Relaxed crystal structures

CoGa2Al (Cmcm), relaxed in r2SCAN:
{"group": "Cmcm", "cell": {"a": 3.064, "b": 9.016, "c": 8.043}, "sites": [["Co", "4c", 0, 0.235, 0.25], ["Ga", "8f", 0, 0.3619, 0.5395], ["Al", "4c", 0, 0.9522, 0.25]]}

Ir2GaAl (Fm-3m), relaxed in r2SCAN:
{"group": "Fm-3m", "cell": {"a": 6.017}, "sites": [["Ir", "8c", 0.25, 0.25, 0.25], ["Ga", "4a", 0, 0, 0], ["Al", "4b", 0.5, 0.5, 0.5]]}

Ti2GaAl (P4/mmm), relaxed in r2SCAN:
{"group": "P4/mmm", "cell": {"a": 3.951, "c": 4.025}, "sites": [["Ti", "2e", 0, 0.5, 0.5], ["Ga", "1a", 0, 0, 0], ["Al", "1c", 0.5, 0.5, 0]]}

Hf2GaAl (P4/mmm), relaxed in r2SCAN:
{"group": "P4/mmm", "cell": {"a": 4.219, "c": 4.113}, "sites": [["Hf", "2e", 0, 0.5, 0.5], ["Ga", "1a", 0, 0, 0], ["Al", "1c", 0.5, 0.5, 0]]}

Hf2GaAl (I41md), relaxed in r2SCAN:
{"group": "I4_1md", "cell": {"a": 3.845, "c": 20.357}, "sites": [["Hf", "4a", 0, 0, 0.1847], ["Hf", "4a", 0, 0, 0.5809], ["Ga", "4a", 0, 0, 0.0477], ["Al", "4a", 0, 0, 0.7193]]}

Hf2GaAl (P21/c), relaxed in r2SCAN:
{"group": "P2_1/c", "cell": {"a": 5.442, "b": 5.442, "c": 10.541, "beta": 105.06}, "sites": [["Hf", "4e", 0.0517, 0.8743, 0.3542], ["Hf", "4e", 0.553, 0.3743, 0.3542], ["Ga", "4e", 0.9139, 0.8747, 0.079], ["Al", "4e", 0.4141, 0.374, 0.0787]]}

Hf2GaAl (C2/m), relaxed in r2SCAN:
{"group": "C2/m", "cell": {"a": 20.721, "b": 3.839, "c": 7.714, "beta": 100.8}, "sites": [["Hf", "4i", 0.1767, 0, 0.9665], ["Hf", "4i", 0.1777, 0, 0.4603], ["Hf", "4i", 0.5733, 0, 0.157], ["Hf", "4i", 0.5724, 0, 0.6653], ["Ga", "4i", 0.0394, 0, 0.8951], ["Al", "4i", 0.0395, 0, 0.3933], ["Ga", "4i", 0.7107, 0, 0.2294], ["Al", "4i", 0.7105, 0, 0.7311]]}

Hf2GaAl (Amm2), relaxed in r2SCAN:
{"group": "Amm2", "cell": {"a": 4.143, "b": 3.343, "c": 10.676}, "sites": [["Hf", "2a", 0, 0, 0.163], ["Hf", "2b", 0.5, 0, 0.8412], ["Ga", "2a", 0, 0, 0.4295], ["Al", "2b", 0.5, 0, 0.5736]]}
